Relaxed structures: F-43m NiMnSb(111) on Fm-3m CoSi2(111)

3 cells of NiMnSb(111) on 4 of CoSi2(111), with [1-21] along [10-1]; the film is strained by +4.5% and +4.5% in the plane and −4.9% along its normal. The learned potential PET-MAD placed the film on the substrate, for up to three pairs of terminations. DFT then relaxed up to 6 Å on each side of the interface, with the rest of the substrate held and the rest of the film rigid, and the same atoms of each slab alone.

The interface (16 Co, 12 Mn, 12 Ni, 12 Sb and 32 Si atoms), relaxed in r2SCAN+rVV10:
84
Lattice="7.5065 0 0 -3.7533 6.5009 0 0 0 38.4" pbc="T T F"
Si -0.005 2.168 7.489
Si 3.748 2.168 7.489
Si -1.882 5.418 7.489
Si 1.871 5.418 7.489
Co 1.873 3.248 8.106
Co 5.626 3.248 8.106
Co -0.004 6.499 8.106
Co 3.749 6.499 8.106
Si 1.873 1.083 8.883
Si 5.626 1.083 8.883
Si -0.004 4.333 8.883
Si 3.749 4.333 8.883
Si 3.75 0.002 10.406
Si 7.504 0.002 10.406
Si 1.874 3.252 10.406
Si 5.627 3.252 10.406
Co 1.87 1.084 11.179
Co 5.623 1.084 11.179
Co -0.007 4.334 11.179
Co 3.747 4.334 11.179
Si -0.003 2.168 11.946
Si 3.75 2.168 11.946
Si -1.88 5.418 11.946
Si 1.873 5.418 11.946
Si 1.883 1.079 13.473
Si 5.638 1.077 13.485
Si 0.007 4.332 13.485
Si 3.756 4.329 13.484
Co 0.021 2.159 14.255
Co 3.746 2.151 14.256
Co -1.877 5.43 14.256
Co 1.881 5.415 14.264
Si -1.874 3.247 14.954
Si 1.88 3.25 15.045
Si 0.003 6.496 15.047
Si 3.753 6.498 15.047
Si 0.002 2.172 16.528
Si 3.759 2.158 16.528
Si -1.884 5.412 16.528
Si 1.878 5.415 16.499
Co 5.63 3.246 17.226
Co 1.869 3.285 17.412
Co 0.036 6.486 17.413
Co 3.728 6.472 17.414
Si 1.877 1.083 17.79
Si 5.672 1.174 18.02
Si 3.814 4.246 18.021
Si -0.104 4.32 18.021
Mn 1.876 5.413 19.169
Mn 5.63 3.246 19.691
Ni 6.837 0.989 20.07
Mn 1.875 1.076 20.102
Ni 3.071 3.324 20.07
Ni -0.528 5.42 20.07
Sb 4.423 1.059 21.029
Sb 0.619 3.293 21.028
Sb 4.339 5.381 21.028
Mn -0.611 1.086 22.735
Mn 3.128 3.238 22.735
Mn -0.629 5.426 22.735
Ni 4.393 1.082 23.531
Ni 0.626 3.26 23.531
Ni 4.377 5.409 23.53
Sb 1.88 1.082 24.357
Sb -1.873 3.249 24.357
Sb 1.88 5.416 24.357
Mn 4.382 1.082 25.968
Mn 0.629 3.249 25.968
Mn -3.124 5.416 25.968
Ni 1.88 1.082 26.773
Ni -1.873 3.249 26.773
Ni 1.88 5.416 26.773
Sb -0.622 1.082 27.578
Sb 3.131 3.249 27.578
Sb -0.622 5.416 27.578
Mn 1.88 1.082 29.188
Mn -1.873 3.249 29.188
Mn 1.88 5.416 29.188
Ni -0.622 1.082 29.993
Ni 3.131 3.249 29.993
Ni -0.622 5.416 29.993
Sb 4.382 1.082 30.798
Sb 0.629 3.249 30.798
Sb -3.124 5.416 30.798

The strained slab of F-43m NiMnSb(111) alone (12 Mn, 12 Ni and 12 Sb atoms), relaxed in r2SCAN+rVV10:
36
Lattice="7.5065 0 0 -3.7533 6.5009 0 0 0 25.6" pbc="T T F"
Mn 1.886 1.077 7.347
Mn -1.868 3.244 7.347
Mn 1.886 5.411 7.347
Ni -0.617 1.077 7.975
Ni 3.137 3.244 7.975
Ni -0.617 5.411 7.975
Sb 4.387 1.076 8.58
Sb 0.634 3.243 8.58
Sb -3.12 5.41 8.58
Mn -0.619 1.08 10.457
Mn 3.135 3.247 10.457
Mn -0.619 5.414 10.457
Ni 4.384 1.077 11.136
Ni 0.631 3.244 11.136
Ni -3.122 5.411 11.136
Sb 1.881 1.077 11.995
Sb -1.872 3.244 11.995
Sb 1.881 5.41 11.995
Mn 4.384 1.077 13.605
Mn 0.63 3.244 13.605
Mn -3.123 5.41 13.605
Ni 1.881 1.077 14.41
Ni -1.872 3.244 14.41
Ni 1.881 5.41 14.41
Sb -0.621 1.077 15.215
Sb 3.133 3.244 15.215
Sb -0.621 5.41 15.215
Mn 1.881 1.077 16.825
Mn -1.872 3.244 16.825
Mn 1.881 5.41 16.825
Ni -0.621 1.077 17.631
Ni 3.133 3.244 17.631
Ni -0.621 5.41 17.631
Sb 4.384 1.077 18.436
Sb 0.63 3.244 18.436
Sb -3.123 5.41 18.436
